Relaxed crystal structures

Ba3SrZn2W2O12 (R3m), relaxed in r2SCAN:
{"group": "R3m", "cell": {"a": 5.717, "c": 27.984}, "sites": [["Ba", "3a", 0, 0, 0], ["Ba", "3a", 0, 0, 0.2499], ["Ba", "3a", 0, 0, 0.4996], ["Sr", "3a", 0, 0, 0.7498], ["Zn", "3a", 0, 0, 0.1245], ["Zn", "3a", 0, 0, 0.6251], ["W", "3a", 0, 0, 0.3756], ["W", "3a", 0, 0, 0.8739], ["O", "9b", 0.1576, 0.8424, 0.8339], ["O", "9b", 0.1598, 0.8402, 0.3362], ["O", "9b", 0.1745, 0.8255, 0.0816], ["O", "9b", 0.1748, 0.8252, 0.5806]]}

WO2 (P21), relaxed in r2SCAN:
{"group": "P2_1", "cell": {"a": 5.692, "b": 4.808, "c": 7.274, "beta": 100.94}, "sites": [["W", "2a", 0.445, 0, 0.6801], ["W", "2a", 0.7489, -0.0138, 0.9827], ["W", "2a", 0.8933, 0.0105, 0.6686], ["O", "2a", 0.6949, 0.2895, 0.7848], ["O", "2a", 0.0152, 0.2462, 0.1109], ["O", "2a", 0.368, 0.2668, 0.4629], ["O", "2a", 0.1949, 0.216, 0.7848], ["O", "2a", 0.5324, 0.2394, 0.1055], ["O", "2a", 0.8601, 0.281, 0.4529]]}

UWO4 (P2/c), relaxed in r2SCAN:
{"group": "P2/c", "cell": {"a": 5.148, "b": 5.604, "c": 5.374, "beta": 97.41}, "sites": [["U", "2e", 0, 0.7749, 0.25], ["W", "2f", 0.5, 0.3202, 0.25], ["O", "4g", 0.2677, 0.4383, 0.493], ["O", "4g", 0.2443, 0.0849, 0.1052]]}
